Relaxed structures from a DFT study of an SnS-type monolayer of SnS; at -2% strain along the armchair axis with the other axis held

They can include metastable forms, forms that only their symmetry keeps from distorting, and reference structures, such as a clean host or a free molecule. Many lattices were held, and may come from another functional.

A free-standing sheet (2 S and 2 Sn atoms), relaxed in r2SCAN+rVV10:
4
Lattice="4.2492 0 0 0 3.9647 0 0 0 17" pbc="T T F"
Sn 2.318 1.982 7.056
S 0.193 0 7.403
S 2.318 1.982 9.597
Sn 0.193 0 9.944

A free-standing sheet (2 S and 2 Sn atoms), relaxed in r2SCAN+rVV10:
4
Lattice="4.2492 0 0 0 3.9647 0 0 0 17" pbc="T T F"
Sn 2.506 1.982 6.98
S 0.004 0 7.437
S 2.129 1.982 9.521
Sn 0.382 0 9.979

A free-standing sheet (2 S and 2 Sn atoms), relaxed in r2SCAN+rVV10:
4
Lattice="4.2492 0 0 0 3.9647 0 0 0 17" pbc="T T F"
Sn 2.024 1.982 7.002
S 0.199 0 7.451
S 2.312 1.982 9.549
Sn 0.487 0 9.998

A free-standing sheet (2 S and 2 Sn atoms), relaxed in r2SCAN+rVV10:
4
Lattice="4.2492 0 0 0 3.9647 0 0 0 17" pbc="T T F"
Sn 2.318 2.09 7.04
S 0.193 3.857 7.421
S 2.318 1.874 9.579
Sn 0.193 0.108 9.96

A free-standing sheet (2 S and 2 Sn atoms), relaxed in r2SCAN+rVV10 while held at one point of the path of reversal:
4
Lattice="4.2492 0 0 0 3.9647 0 0 0 17" pbc="T T F"
Sn 2.027 1.978 6.982
S 0.2 0.001 7.429
S 2.311 1.983 9.529
Sn 0.484 0.002 9.977

A free-standing sheet (2 S and 2 Sn atoms), relaxed in r2SCAN:
4
Lattice="4.3951 0 0 0 3.9464 0 0 0 17" pbc="T T F"
Sn 2.397 1.973 7.095
S 0.2 0 7.375
S 2.397 1.973 9.625
Sn 0.2 0 9.905

A free-standing sheet (2 S and 2 Sn atoms), relaxed in r2SCAN:
4
Lattice="4.3951 0 0 0 3.9464 0 0 0 17" pbc="T T F"
Sn 2.628 1.973 6.996
S 4.363 0 7.429
S 2.166 1.973 9.529
Sn 0.432 3.946 9.963

A free-standing sheet (2 S and 2 Sn atoms), relaxed in r2SCAN:
4
Lattice="4.3951 0 0 0 3.9464 0 0 0 17" pbc="T T F"
Sn 2.007 1.973 7.002
S 0.223 0 7.451
S 2.374 1.973 9.549
Sn 0.59 0 9.998

A free-standing sheet (2 S and 2 Sn atoms), relaxed in r2SCAN:
4
Lattice="4.3951 0 0 0 3.9464 0 0 0 17" pbc="T T F"
Sn 2.397 2.099 7.077
S 0.2 3.821 7.396
S 2.397 1.847 9.604
Sn 0.2 0.126 9.923

A free-standing sheet (2 S and 2 Sn atoms), relaxed in r2SCAN while held at one point of the path of reversal:
4
Lattice="4.3951 0 0 0 3.9464 0 0 0 17" pbc="T T F"
Sn 2.01 1.972 6.982
S 0.224 0 7.428
S 2.373 1.973 9.53
Sn 0.587 0.001 9.976

A free-standing sheet (2 S and 2 Sn atoms), relaxed in PBEsol:
4
Lattice="4.0062 0 0 0 4.0447 0 0 0 17" pbc="T T F"
Sn 2.185 2.022 7.057
S 0.182 0 7.385
S 2.185 2.022 9.615
Sn 0.182 0 9.943

A free-standing sheet (2 S and 2 Sn atoms), relaxed in LDA:
4
Lattice="3.9473 0 0 0 4.0012 0 0 0 17" pbc="T T F"
Sn 2.153 2.001 7.018
S 0.179 0 7.439
S 2.153 2.001 9.561
Sn 0.179 0 9.982
